Relaxed surfaces of RhInSn (Fmmm)

Miller indices refer to the conventional cell with roughly a = 9.2 Å, b = 9.1 Å, c = 5.7 Å. A slab's termination, or an adsorbate's site, needn't be the most stable one. Unless it was free, the lattice is the bulk crystal's, which may come from another functional.

A (100) slab (4 In, 4 Rh and 4 Sn atoms), relaxed in RPBE with the first 6 atoms held:
12
Lattice="5.5316 0 0 -2.4818 4.9436 0 0 0 21.9001" pbc="T T F"
In 0 0 5.913
In 1.525 2.472 6.709
Rh 2.766 0 6.783
Rh -1.241 2.472 6.783
Sn 4.212 0.814 8.91
Sn -1.162 4.13 8.91
In 1.525 2.472 10.559
Rh 2.766 0 11.127
Rh -1.241 2.472 11.127
In 0 0 11.941
Sn 2.867 1.644 13.486
Sn 0.183 3.3 13.486

A (100) slab with CO added as an adsorbate (1 C, 4 In, 1 O, 4 Rh and 4 Sn atoms), relaxed in RPBE with the first 6 atoms held:
14
Lattice="5.5316 0 0 -2.4818 4.9436 0 0 0 21.9001" pbc="T T F"
Sn 2.855 1.651 5.898
Sn 0.195 3.292 5.898
In 0 0 7.457
Rh 2.766 0 8.205
Rh -1.241 2.472 8.205
In 1.525 2.472 8.91
Sn 4.212 0.854 10.454
Sn -1.16 4.091 10.457
Rh 2.769 0.005 12.519
In 1.529 2.478 12.602
Rh -1.238 2.48 13.082
In 0 0.009 13.37
C -1.239 2.48 14.943
O -1.242 2.484 16.109

A (100) slab with CO added as an adsorbate (1 C, 4 In, 1 O, 4 Rh and 4 Sn atoms), relaxed in RPBE with the first 6 atoms held:
14
Lattice="5.5316 0 0 -2.4818 4.9436 0 0 0 21.9001" pbc="T T F"
Sn 2.855 1.651 5.898
Sn 0.195 3.292 5.898
In 0 0 7.457
Rh 2.766 0 8.205
Rh -1.241 2.472 8.205
In 1.525 2.472 8.91
Sn 4.25 0.791 10.427
Sn -1.168 4.133 10.46
In 1.594 2.43 12.329
Rh -1.212 2.529 12.744
Rh 0.243 4.891 12.747
In 5.365 0.1 13.552
C -0.34 3.619 14.219
O -0.165 3.512 15.391

A (100) slab (4 In, 4 Rh and 4 Sn atoms), relaxed in RPBE with the first 6 atoms held:
12
Lattice="5.5316 0 0 -2.4818 4.9436 0 0 0 21.9001" pbc="T T F"
Sn 2.855 1.651 5.898
Sn 0.195 3.292 5.898
In 0 0 7.457
Rh 2.766 0 8.205
Rh -1.241 2.472 8.205
In 1.525 2.472 8.91
Sn 4.205 0.82 10.444
Sn -1.155 4.125 10.444
Rh 2.766 0.001 12.56
Rh -1.24 2.473 12.563
In 1.525 2.473 12.659
In 0 0.001 13.446
